Relaxed structures from a DFT study of In on Si's site at the triple Shockley stacking fault (5,3) on (0001) in SiC (P63mc); 4H polytype

They can include metastable forms, forms that only their symmetry keeps from distorting, and reference structures, such as a clean host or a free molecule. Many lattices were held, and may come from another functional. Learned potentials proposed many of the starting structures, and made any amorphous part.

A periodic cell with the fault and a point defect at one site (144 C, 1 In and 143 Si atoms, charge -1), relaxed in r2SCAN:
288
Lattice="9.2277 -5.3276 0 0 10.6552 0 -1.538 -0.8879 30.1988" pbc="T T T"
Si 4.614 -2.664 0.009
Si 7.689 -2.664 0.009
Si -0.001 -0.001 0.009
Si 3.075 -0.001 0.009
Si 6.152 -0.001 0.009
Si 1.538 2.663 0.009
Si 4.614 2.663 0.009
Si 7.689 2.663 0.009
Si 0 5.327 0.009
Si 3.076 5.327 0.009
Si 6.151 5.327 0.009
Si 1.538 7.991 0.009
C 4.614 -2.664 1.899
C 7.689 -2.664 1.899
C 0 0 1.899
C 3.076 0 1.899
C 6.152 0 1.899
C 1.537 2.664 1.899
C 4.614 2.664 1.899
C 7.689 2.664 1.899
C 0 5.327 1.899
C 3.076 5.328 1.899
C 6.151 5.327 1.899
C 1.538 7.991 1.899
Si 6.151 -3.552 2.525
Si 1.537 -0.888 2.525
Si 4.614 -0.888 2.525
Si 7.689 -0.888 2.525
Si -0.001 1.775 2.525
Si 3.075 1.776 2.525
Si 6.151 1.775 2.525
Si 1.538 4.44 2.525
Si 4.613 4.44 2.525
Si 7.689 4.439 2.525
Si 0 7.103 2.525
Si 3.075 7.103 2.525
C 6.151 -3.552 4.407
C 1.537 -0.888 4.406
C 4.614 -0.888 4.406
C 7.689 -0.888 4.407
C -0.001 1.775 4.406
C 3.075 1.776 4.406
C 6.151 1.775 4.406
C 1.538 4.44 4.406
C 4.613 4.44 4.406
C 7.689 4.439 4.407
C -0.001 7.103 4.407
C 3.075 7.103 4.407
Si 7.689 -4.44 5.042
Si 3.075 -1.775 5.04
Si 6.151 -1.776 5.042
Si 1.537 0.888 5.041
Si 4.613 0.888 5.042
Si 7.689 0.888 5.042
Si 0 3.551 5.04
Si 3.075 3.551 5.042
Si 6.15 3.551 5.04
Si 1.537 6.216 5.042
Si 4.613 6.216 5.042
Si -0.001 8.879 5.042
C 7.689 -4.44 6.929
C 3.075 -1.773 6.924
C 6.152 -1.776 6.928
C 1.537 0.888 6.928
C 4.613 0.888 6.928
C 7.689 0.888 6.928
C 0.001 3.551 6.924
C 3.075 3.552 6.928
C 6.149 3.55 6.924
C 1.537 6.216 6.928
C 4.613 6.216 6.928
C -0.001 8.879 6.928
Si 6.151 -3.552 7.561
Si 1.538 -0.887 7.558
Si 4.613 -0.887 7.558
Si 7.693 -0.89 7.555
Si 0 1.776 7.558
Si 3.075 1.776 7.56
Si 6.15 1.776 7.558
Si 1.537 4.439 7.558
Si 4.613 4.439 7.558
Si 7.685 4.437 7.555
Si -0.001 7.103 7.561
Si 3.075 7.108 7.555
C 6.152 -3.552 9.442
C 1.537 -0.886 9.436
C 4.615 -0.886 9.436
C 7.699 -0.893 9.43
C 0.001 1.774 9.436
C 3.076 1.776 9.439
C 6.151 1.774 9.436
C 1.54 4.44 9.436
C 4.612 4.44 9.436
C 7.681 4.435 9.43
C 0 7.104 9.441
C 3.076 7.114 9.43
Si 4.614 -2.659 10.073
Si 7.694 -2.666 10.073
Si -0.011 -0.006 10.059
Si 3.076 0.002 10.076
Si 6.163 -0.006 10.059
Si 1.539 2.664 10.076
Si 4.613 2.663 10.076
Si 7.686 2.661 10.073
Si 0.004 5.326 10.073
Si 3.076 5.341 10.059
Si 6.148 5.326 10.073
Si 1.538 7.996 10.073
C -0.023 -0.014 11.922
C 6.176 -0.013 11.922
C 3.077 5.356 11.922
C 4.617 -2.655 11.955
C 7.696 -2.67 11.955
C 3.076 0.003 11.956
C 1.541 2.663 11.956
C 4.612 2.663 11.956
C 7.684 2.658 11.955
C 0.009 5.325 11.955
C 6.144 5.326 11.955
C 1.536 8 11.955
Si 7.683 -4.447 12.586
Si 3.076 -1.767 12.591
Si 6.163 -1.778 12.586
Si 1.506 0.87 12.572
Si 4.647 0.87 12.572
Si 7.698 0.88 12.586
Si 0.007 3.548 12.591
Si 6.146 3.548 12.591
Si 3.077 3.589 12.572
Si 1.542 6.226 12.586
Si 4.612 6.226 12.586
Si -0.01 8.877 12.586
C 1.348 0.778 14.395
C 4.807 0.778 14.394
C 3.077 3.773 14.394
C 7.656 -4.45 14.475
C 3.077 -1.765 14.477
C 6.181 -1.8 14.475
C 7.727 0.877 14.474
C 0.01 3.547 14.476
C 6.144 3.547 14.477
C 1.531 6.252 14.475
C 4.624 6.253 14.474
C -0.026 8.854 14.475
Si 6.153 -3.551 15.099
Si 1.506 -0.905 15.089
Si 4.649 -0.905 15.089
Si 7.703 -0.894 15.099
Si -0.03 1.756 15.089
In 3.078 1.776 15.105
Si 6.185 1.755 15.089
Si 7.68 4.433 15.099
Si 1.541 4.478 15.088
Si 4.613 4.478 15.088
Si 0.002 7.104 15.099
Si 3.078 7.117 15.099
C 6.153 -3.551 16.994
C 1.54 -0.886 16.993
C 4.615 -0.886 16.993
C 7.693 -0.888 16.994
C 0.003 1.776 16.993
C 6.152 1.776 16.993
C 1.541 4.439 16.993
C 4.614 4.439 16.993
C 7.69 4.439 16.995
C 0.002 7.104 16.994
C 3.078 7.105 16.994
C 3.078 1.776 17.236
Si 4.616 -2.661 17.62
Si 7.693 -2.666 17.62
Si 0.004 0.001 17.621
Si 6.152 0.001 17.621
Si 7.689 2.662 17.62
Si 0.005 5.327 17.62
Si 3.078 5.326 17.621
Si 6.151 5.327 17.62
Si 1.539 7.994 17.62
Si 3.078 -0.004 17.662
Si 1.536 2.667 17.662
Si 4.62 2.667 17.662
C 4.616 -2.667 19.522
C 7.689 -2.663 19.522
C 0.004 0.001 19.525
C 6.151 0.001 19.525
C 7.694 2.664 19.522
C 0 5.329 19.521
C 3.077 5.325 19.525
C 6.155 5.33 19.522
C 1.538 7.989 19.522
C 3.077 -0.024 19.557
C 1.518 2.676 19.557
C 4.636 2.676 19.557
Si 6.153 -3.552 20.14
Si 7.69 -0.887 20.14
Si 3.077 1.776 20.136
Si 7.692 4.44 20.14
Si 0.001 7.103 20.14
Si 3.077 7.102 20.14
Si 1.538 -0.895 20.153
Si 4.617 -0.894 20.153
Si -0.005 1.778 20.153
Si 6.159 1.778 20.153
Si 1.534 4.444 20.153
Si 4.62 4.444 20.153
C 6.152 -3.552 22.035
C 1.534 -0.891 22.044
C 4.619 -0.891 22.043
C 7.692 -0.889 22.035
C -0.004 1.773 22.044
C 3.076 1.775 22.037
C 6.157 1.773 22.044
C 1.538 4.444 22.043
C 4.614 4.444 22.043
C 7.689 4.438 22.035
C 0 7.103 22.035
C 3.076 7.104 22.035
Si 7.688 -4.442 22.659
Si 3.076 -1.776 22.658
Si 6.155 -1.778 22.659
Si 1.538 0.887 22.658
Si 4.614 0.887 22.658
Si 7.692 0.886 22.659
Si 0.001 3.551 22.658
Si 3.076 3.551 22.658
Si 6.152 3.551 22.658
Si 1.539 6.218 22.659
Si 4.614 6.218 22.659
Si -0.002 8.878 22.659
C 7.688 -4.441 24.55
C 3.076 -1.777 24.549
C 6.154 -1.777 24.55
C 1.538 0.887 24.549
C 4.614 0.887 24.549
C 7.691 0.886 24.55
C 0 3.551 24.549
C 3.076 3.551 24.549
C 6.152 3.551 24.549
C 1.538 6.217 24.55
C 4.614 6.217 24.55
C -0.002 8.878 24.55
Si 4.614 -2.664 25.176
Si 7.691 -2.665 25.176
Si 0 -0.001 25.175
Si 3.076 0 25.175
Si 6.152 -0.001 25.175
Si 1.538 2.663 25.175
Si 4.614 2.663 25.175
Si 7.689 2.662 25.176
Si 0.001 5.327 25.176
Si 3.076 5.328 25.175
Si 6.151 5.327 25.176
Si 1.538 7.991 25.176
C 4.614 -2.664 27.07
C 7.69 -2.665 27.07
C 0 -0.001 27.07
C 3.076 -0.001 27.07
C 6.152 -0.001 27.07
C 1.538 2.663 27.07
C 4.614 2.663 27.069
C 7.689 2.663 27.07
C 0 5.327 27.07
C 3.076 5.327 27.07
C 6.151 5.327 27.07
C 1.538 7.991 27.07
Si 7.69 -4.441 27.691
Si 3.076 -1.776 27.691
Si 6.152 -1.777 27.691
Si 1.538 0.887 27.691
Si 4.614 0.887 27.691
Si 7.69 0.887 27.691
Si 0 3.551 27.691
Si 3.076 3.551 27.691
Si 6.151 3.551 27.691
Si 1.538 6.215 27.691
Si 4.614 6.215 27.691
Si 0 8.879 27.691
C 7.689 -4.44 29.577
C 3.076 -1.776 29.577
C 6.152 -1.777 29.577
C 1.538 0.887 29.577
C 4.614 0.887 29.577
C 7.689 0.887 29.577
C 0 3.551 29.577
C 3.076 3.551 29.577
C 6.151 3.551 29.577
C 1.538 6.215 29.577
C 4.613 6.215 29.577
C 0 8.879 29.577

A periodic cell with the fault and a point defect at one site (144 C, 1 In and 143 Si atoms, charge -1), relaxed in r2SCAN:
288
Lattice="9.2277 -5.3276 0 0 10.6552 0 -1.538 -0.8879 30.1988" pbc="T T T"
Si 4.615 -2.665 0.011
Si 7.691 -2.665 0.01
Si 0.001 -0.001 0.01
Si 3.077 -0.001 0.01
Si 6.153 -0.001 0.011
Si 1.539 2.663 0.01
Si 4.615 2.663 0.01
Si 7.691 2.663 0.011
Si 0.001 5.327 0.011
Si 3.077 5.327 0.011
Si 6.153 5.327 0.011
Si 1.539 7.991 0.01
C 4.615 -2.664 1.903
C 7.691 -2.664 1.902
C 0.001 0 1.902
C 3.077 0 1.902
C 6.153 0 1.903
C 1.539 2.663 1.902
C 4.615 2.663 1.902
C 7.691 2.663 1.903
C 0.001 5.327 1.903
C 3.077 5.327 1.903
C 6.153 5.327 1.903
C 1.539 7.991 1.902
Si 6.153 -3.552 2.526
Si 1.539 -0.889 2.526
Si 4.615 -0.888 2.527
Si 7.691 -0.888 2.526
Si 0.001 1.776 2.526
Si 3.077 1.775 2.526
Si 6.153 1.775 2.526
Si 1.539 4.439 2.526
Si 4.615 4.439 2.526
Si 7.691 4.439 2.526
Si 0.001 7.103 2.526
Si 3.077 7.103 2.526
C 6.152 -3.552 4.41
C 1.539 -0.889 4.409
C 4.614 -0.888 4.41
C 7.69 -0.888 4.41
C 0 1.776 4.409
C 3.076 1.775 4.41
C 6.152 1.776 4.41
C 1.538 4.439 4.41
C 4.614 4.439 4.41
C 7.69 4.439 4.41
C 0 7.103 4.41
C 3.076 7.103 4.41
Si 7.69 -4.44 5.042
Si 3.076 -1.776 5.043
Si 6.152 -1.776 5.043
Si 1.538 0.887 5.042
Si 4.614 0.887 5.043
Si 7.69 0.887 5.043
Si 0 3.551 5.043
Si 3.076 3.551 5.043
Si 6.152 3.551 5.043
Si 1.538 6.215 5.043
Si 4.614 6.215 5.043
Si 0 8.879 5.042
C 7.69 -4.441 6.93
C 3.076 -1.777 6.932
C 6.152 -1.777 6.931
C 1.537 0.887 6.929
C 4.614 0.887 6.93
C 7.69 0.887 6.931
C 0 3.551 6.931
C 3.076 3.551 6.931
C 6.152 3.551 6.931
C 1.538 6.215 6.931
C 4.614 6.214 6.931
C 0 8.879 6.93
Si 6.153 -3.553 7.557
Si 1.538 -0.888 7.559
Si 4.614 -0.889 7.56
Si 7.69 -0.888 7.56
Si 0 1.775 7.559
Si 3.075 1.775 7.557
Si 6.152 1.775 7.56
Si 1.538 4.439 7.56
Si 4.614 4.439 7.56
Si 7.69 4.439 7.559
Si 0 7.104 7.557
Si 3.076 7.102 7.56
C 6.154 -3.554 9.436
C 1.538 -0.889 9.439
C 4.614 -0.889 9.44
C 7.69 -0.888 9.44
C 0 1.775 9.439
C 3.074 1.774 9.436
C 6.151 1.775 9.44
C 1.538 4.44 9.44
C 4.613 4.438 9.44
C 7.69 4.439 9.439
C 0 7.105 9.436
C 3.077 7.102 9.44
Si 4.618 -2.667 10.069
Si 7.69 -2.665 10.071
Si 0 -0.001 10.074
Si 3.075 0 10.071
Si 6.152 -0.001 10.075
Si 1.538 2.663 10.071
Si 4.61 2.661 10.069
Si 7.69 2.663 10.071
Si 0 5.332 10.069
Si 3.076 5.327 10.075
Si 6.153 5.327 10.071
Si 1.538 7.991 10.071
C 4.623 -2.669 11.944
C 4.605 2.658 11.944
C 0.001 5.337 11.944
C 7.692 -2.664 11.95
C 0 -0.001 11.954
C 3.076 -0.002 11.95
C 6.152 -0.001 11.956
C 1.537 2.664 11.95
C 7.689 2.665 11.95
C 3.077 5.327 11.956
C 6.153 5.325 11.95
C 1.54 7.992 11.95
Si 7.691 -4.441 12.59
Si 3.088 -1.783 12.573
Si 6.156 -1.778 12.587
Si 1.537 0.887 12.59
Si 4.61 0.885 12.587
Si 7.69 0.892 12.587
Si 3.072 3.549 12.587
Si 6.141 3.545 12.573
Si 0.001 3.564 12.573
Si 1.539 6.22 12.587
Si 4.618 6.213 12.587
Si 0 8.88 12.59
C 3.1 -1.79 14.436
C 6.129 3.537 14.436
C 0.001 3.579 14.436
C 7.693 -4.442 14.47
C 6.161 -1.779 14.469
C 1.536 0.886 14.47
C 4.608 0.882 14.47
C 7.689 0.896 14.469
C 3.069 3.549 14.47
C 1.541 6.223 14.469
C 4.621 6.209 14.469
C 0.001 8.881 14.47
Si 6.16 -3.556 15.106
Si 1.57 -0.906 15.085
Si 4.622 -0.896 15.1
Si 7.694 -0.878 15.1
Si 0.001 1.812 15.085
Si 3.069 1.771 15.106
Si 6.142 1.773 15.1
Si 1.536 4.449 15.1
Si 4.608 4.431 15.1
Si 7.659 4.421 15.086
Si 0.001 7.111 15.106
Si 3.087 7.101 15.1
C 1.73 -0.998 16.907
C 0.001 1.996 16.907
C 7.499 4.329 16.907
C 6.164 -3.558 16.991
C 4.652 -0.9 16.987
C 7.683 -0.851 16.987
C 6.124 1.749 16.987
C 3.066 1.769 16.991
C 4.578 4.427 16.987
C 1.547 4.477 16.987
C 0.001 7.116 16.991
C 3.105 7.077 16.987
Si 4.628 -2.672 17.616
Si 7.697 -2.625 17.606
In 0 -0.001 17.626
Si 3.108 -0.025 17.606
Si 6.153 -0.001 17.616
Si 7.653 2.648 17.606
Si 1.533 2.703 17.606
Si 4.602 2.656 17.615
Si 0.001 5.342 17.615
Si 3.077 5.327 17.616
Si 6.121 5.303 17.606
Si 1.576 7.977 17.606
C 4.618 -2.666 19.516
C 7.696 -2.662 19.515
C 3.075 -0.006 19.515
C 6.152 -0.001 19.518
C 1.533 2.665 19.515
C 4.611 2.661 19.516
C 7.686 2.667 19.515
C 0.001 5.331 19.516
C 3.077 5.327 19.518
C 6.154 5.321 19.515
C 1.543 7.995 19.515
C 0.001 -0.001 19.757
Si 6.159 -3.556 20.13
Si 4.613 -0.89 20.137
Si 7.692 -0.889 20.137
Si 3.07 1.772 20.13
Si 6.152 1.777 20.137
Si 1.537 4.439 20.137
Si 4.616 4.437 20.137
Si 0.001 7.11 20.13
Si 3.077 7.104 20.137
Si 1.542 -0.891 20.183
Si 0.001 1.78 20.183
Si 7.687 4.437 20.183
C 6.155 -3.555 22.03
C 4.616 -0.892 22.034
C 7.691 -0.885 22.034
C 3.073 1.773 22.03
C 6.148 1.774 22.034
C 1.536 4.442 22.034
C 4.611 4.435 22.034
C 0 7.106 22.03
C 3.08 7.102 22.034
C 1.558 -0.901 22.073
C 0 1.798 22.073
C 7.67 4.427 22.073
Si 7.69 -4.441 22.665
Si 3.085 -1.783 22.671
Si 6.155 -1.778 22.652
Si 1.538 0.887 22.665
Si 4.611 0.884 22.652
Si 7.689 0.89 22.652
Si 3.072 3.549 22.652
Si 6.142 3.545 22.671
Si 0 3.562 22.671
Si 1.538 6.218 22.652
Si 4.616 6.212 22.652
Si 0 8.878 22.665
C 6.154 -1.778 24.547
C 4.612 0.885 24.547
C 7.689 0.889 24.547
C 3.074 3.55 24.547
C 1.538 6.216 24.547
C 4.615 6.213 24.547
C 7.688 -4.44 24.557
C 3.084 -1.782 24.561
C 1.539 0.887 24.557
C 6.144 3.546 24.561
C 0 3.559 24.561
C 0 8.876 24.557
Si 4.619 -2.668 25.179
Si 7.691 -2.663 25.178
Si 0 -0.001 25.178
Si 3.077 -0.003 25.178
Si 6.152 -0.001 25.172
Si 1.537 2.665 25.178
Si 4.609 2.66 25.179
Si 7.688 2.663 25.178
Si 0 5.332 25.179
Si 3.076 5.326 25.172
Si 6.151 5.324 25.178
Si 1.54 7.99 25.178
C 4.617 -2.667 27.074
C 7.69 -2.664 27.074
C 0 -0.001 27.074
C 3.077 -0.002 27.074
C 6.152 -0.001 27.07
C 1.538 2.664 27.074
C 4.611 2.661 27.074
C 7.689 2.662 27.074
C 0 5.33 27.074
C 3.076 5.326 27.07
C 6.152 5.326 27.074
C 1.539 7.99 27.074
Si 7.69 -4.441 27.692
Si 3.078 -1.778 27.692
Si 6.153 -1.777 27.693
Si 1.539 0.887 27.692
Si 4.614 0.886 27.693
Si 7.689 0.887 27.693
Si 6.151 3.55 27.692
Si 0 3.552 27.692
Si 3.075 3.551 27.693
Si 1.539 6.215 27.693
Si 4.614 6.213 27.693
Si 0 8.878 27.692
C 7.691 -4.44 29.58
C 3.077 -1.777 29.58
C 6.153 -1.776 29.581
C 1.539 0.887 29.58
C 4.615 0.887 29.581
C 7.69 0.887 29.581
C 0.001 3.552 29.58
C 3.077 3.551 29.581
C 6.152 3.551 29.58
C 1.539 6.215 29.581
C 4.614 6.214 29.581
C 0.001 8.879 29.58

A periodic cell with the fault and a point defect at one site (144 C, 1 In and 143 Si atoms, charge -1), relaxed in r2SCAN:
288
Lattice="9.2277 -5.3276 0 0 10.6552 0 -1.538 -0.8879 30.1988" pbc="T T T"
Si 4.614 -2.664 0.007
Si 7.689 -2.664 0.008
Si -0.001 0 0.008
Si 3.075 0 0.008
Si 6.151 0 0.007
Si 1.537 2.664 0.008
Si 4.613 2.664 0.008
Si 7.689 2.664 0.007
Si 0 5.328 0.007
Si 3.075 5.328 0.007
Si 6.151 5.327 0.007
Si 1.537 7.991 0.008
C 4.614 -2.664 1.895
C 7.69 -2.664 1.896
C 0 0 1.896
C 3.076 0 1.896
C 6.152 0 1.895
C 1.538 2.664 1.896
C 4.614 2.664 1.895
C 7.689 2.664 1.895
C 0 5.328 1.895
C 3.075 5.328 1.895
C 6.152 5.327 1.895
C 1.538 7.992 1.896
Si 6.152 -3.552 2.522
Si 1.538 -0.888 2.524
Si 4.614 -0.888 2.523
Si 7.69 -0.887 2.522
Si 0 1.776 2.524
Si 3.076 1.776 2.524
Si 6.152 1.775 2.522
Si 1.538 4.44 2.523
Si 4.613 4.44 2.522
Si 7.689 4.44 2.523
Si -0.001 7.104 2.522
Si 3.076 7.104 2.522
C 6.152 -3.554 4.401
C 1.538 -0.888 4.403
C 4.615 -0.889 4.403
C 7.691 -0.887 4.401
C 0 1.775 4.403
C 3.075 1.775 4.403
C 6.151 1.774 4.401
C 1.538 4.441 4.403
C 4.612 4.44 4.401
C 7.688 4.439 4.403
C -0.002 7.104 4.401
C 3.077 7.104 4.401
Si 7.689 -4.44 5.04
Si 3.076 -1.776 5.04
Si 6.155 -1.778 5.036
Si 1.538 0.888 5.042
Si 4.613 0.887 5.039
Si 7.689 0.888 5.041
Si 6.147 3.549 5.036
Si 0 3.551 5.04
Si 3.075 3.551 5.04
Si 1.538 6.22 5.036
Si 4.613 6.215 5.041
Si -0.001 8.879 5.04
C 7.69 -4.442 6.923
C 3.077 -1.775 6.923
C 6.16 -1.782 6.917
C 1.538 0.887 6.927
C 4.613 0.885 6.923
C 7.689 0.887 6.928
C 6.142 3.546 6.917
C 0.002 3.552 6.923
C 3.073 3.552 6.923
C 1.538 6.225 6.917
C 4.614 6.215 6.928
C -0.002 8.88 6.923
Si 4.625 -0.895 7.545
Si 7.678 4.432 7.545
Si 1.538 4.452 7.545
Si 6.155 -3.555 7.558
Si 1.538 -0.887 7.562
Si 7.693 -0.89 7.558
Si 0.001 1.775 7.562
Si 3.075 1.775 7.562
Si 6.148 1.773 7.558
Si 4.609 4.437 7.558
Si -0.001 7.107 7.558
Si 3.076 7.107 7.558
C 6.158 -3.558 9.439
C 1.538 -0.886 9.441
C 4.638 -0.902 9.407
C 7.698 -0.89 9.439
C 0.002 1.774 9.441
C 3.074 1.774 9.441
C 6.146 1.769 9.439
C 4.606 4.437 9.439
C 7.666 4.425 9.408
C 1.538 4.466 9.407
C -0.002 7.111 9.439
C 3.078 7.111 9.439
Si 4.624 -2.667 10.072
Si 7.697 -2.668 10.076
Si -0.032 -0.019 10.057
Si 3.108 -0.019 10.057
Si 6.159 -0.008 10.071
Si 1.538 2.7 10.057
Si 4.607 2.659 10.076
Si 7.68 2.661 10.071
Si 0.003 5.337 10.071
Si 3.073 5.337 10.071
Si 6.145 5.32 10.071
Si 1.538 7.999 10.076
C -0.19 -0.111 11.879
C 3.267 -0.111 11.879
C 1.539 2.884 11.879
C 4.641 -2.69 11.96
C 7.699 -2.669 11.961
C 6.188 -0.011 11.96
C 7.663 2.638 11.96
C 4.605 2.658 11.961
C 6.117 5.316 11.96
C -0.008 5.363 11.96
C 3.085 5.363 11.959
C 1.539 8.001 11.961
Si 7.659 -4.46 12.574
Si 3.11 -1.793 12.574
Si 6.164 -1.783 12.584
In 1.538 0.887 12.593
Si 4.646 0.867 12.574
Si 7.69 0.887 12.585
Si 6.141 3.545 12.584
Si 0.002 3.588 12.574
Si 3.075 3.589 12.574
Si 1.538 6.228 12.584
Si 4.614 6.215 12.585
Si -0.033 8.862 12.574
C 7.692 -4.44 14.479
C 3.076 -1.775 14.479
C 6.153 -1.776 14.48
C 4.613 0.888 14.479
C 7.691 0.888 14.482
C 0.001 3.55 14.479
C 3.076 3.55 14.479
C 6.152 3.551 14.479
C 1.539 6.216 14.479
C 4.615 6.215 14.482
C 0.002 8.88 14.479
C 1.539 0.887 14.722
Si 6.155 -3.553 15.102
Si 1.539 -0.891 15.145
Si 4.613 -0.887 15.1
Si 7.693 -0.89 15.102
Si -0.002 1.777 15.144
Si 3.079 1.777 15.144
Si 6.15 1.775 15.102
Si 1.539 4.437 15.1
Si 4.613 4.438 15.102
Si 7.693 4.441 15.1
Si 0.002 7.106 15.102
Si 3.076 7.106 15.102
C 6.151 -3.549 16.999
C 1.539 -0.911 17.036
C 4.614 -0.887 16.998
C 7.688 -0.888 16.999
C -0.019 1.787 17.036
C 3.097 1.787 17.035
C 6.155 1.778 16.999
C 1.539 4.438 16.998
C 4.618 4.44 16.999
C 7.692 4.44 16.998
C 0.002 7.101 16.999
C 3.076 7.101 16.999
Si 4.612 -2.664 17.623
Si 7.681 -2.659 17.641
Si 0.001 0 17.633
Si 3.077 0 17.633
Si 6.151 0.002 17.623
Si 1.539 2.664 17.633
Si 4.624 2.669 17.641
Si 7.693 2.664 17.623
Si 0 5.325 17.623
Si 3.078 5.325 17.623
Si 6.154 5.33 17.623
Si 1.539 7.981 17.641
C 4.612 -2.664 19.523
C 7.683 -2.66 19.535
C -0.001 -0.001 19.531
C 3.077 -0.001 19.531
C 6.151 0.002 19.523
C 1.539 2.665 19.53
C 4.622 2.668 19.535
C 7.692 2.664 19.523
C -0.001 5.326 19.523
C 3.078 5.326 19.523
C 6.153 5.33 19.523
C 1.538 7.983 19.535
Si 6.149 -3.551 20.146
Si 1.538 -0.891 20.145
Si 4.614 -0.888 20.144
Si 7.688 -0.886 20.146
Si -0.002 1.777 20.145
Si 3.079 1.777 20.145
Si 6.155 1.777 20.146
Si 1.538 4.44 20.144
Si 4.617 4.442 20.146
Si 7.69 4.44 20.144
Si 0 7.1 20.146
Si 3.077 7.1 20.146
C 6.15 -3.553 22.037
C 1.537 -0.889 22.036
C 4.614 -0.889 22.035
C 7.689 -0.887 22.037
C -0.001 1.776 22.036
C 3.076 1.776 22.036
C 6.153 1.775 22.037
C 1.537 4.44 22.035
C 4.614 4.441 22.037
C 7.688 4.439 22.035
C -0.002 7.102 22.037
C 3.077 7.102 22.037
Si 7.689 -4.44 22.657
Si 3.076 -1.777 22.657
Si 6.151 -1.776 22.657
Si 1.537 0.888 22.656
Si 4.614 0.887 22.657
Si 7.689 0.888 22.66
Si -0.001 3.552 22.657
Si 3.076 3.552 22.657
Si 6.151 3.551 22.657
Si 1.538 6.215 22.657
Si 4.613 6.215 22.66
Si -0.001 8.879 22.657
C 7.689 -4.44 24.545
C 3.075 -1.776 24.546
C 6.151 -1.776 24.546
C 1.537 0.888 24.545
C 4.613 0.887 24.545
C 7.689 0.888 24.547
C -0.001 3.552 24.545
C 3.075 3.552 24.545
C 6.151 3.551 24.546
C 1.537 6.215 24.546
C 4.613 6.215 24.547
C -0.001 8.879 24.545
Si 4.613 -2.664 25.175
Si 7.689 -2.664 25.174
Si -0.001 0 25.174
Si 3.075 0 25.174
Si 6.151 0 25.174
Si 1.537 2.663 25.174
Si 4.613 2.663 25.174
Si 7.689 2.664 25.174
Si 0 5.327 25.175
Si 3.075 5.327 25.174
Si 6.151 5.327 25.174
Si 1.537 7.991 25.174
C 4.613 -2.664 27.066
C 7.689 -2.664 27.066
C -0.001 0 27.066
C 3.075 0 27.066
C 6.151 0 27.066
C 1.537 2.664 27.066
C 4.613 2.663 27.066
C 7.689 2.664 27.066
C -0.001 5.327 27.066
C 3.075 5.327 27.066
C 6.151 5.327 27.066
C 1.537 7.991 27.066
Si 7.689 -4.44 27.69
Si 3.075 -1.776 27.69
Si 6.151 -1.776 27.69
Si 1.537 0.888 27.69
Si 4.613 0.888 27.69
Si 7.689 0.888 27.69
Si -0.001 3.551 27.69
Si 3.075 3.551 27.69
Si 6.151 3.552 27.69
Si 1.537 6.215 27.69
Si 4.613 6.215 27.69
Si -0.001 8.879 27.69
C 7.689 -4.44 29.574
C 3.075 -1.776 29.573
C 6.152 -1.776 29.573
C 1.537 0.888 29.573
C 4.613 0.888 29.573
C 7.689 0.888 29.573
C 0 3.552 29.573
C 3.075 3.552 29.573
C 6.151 3.552 29.573
C 1.537 6.216 29.573
C 4.614 6.215 29.573
C -0.001 8.879 29.574
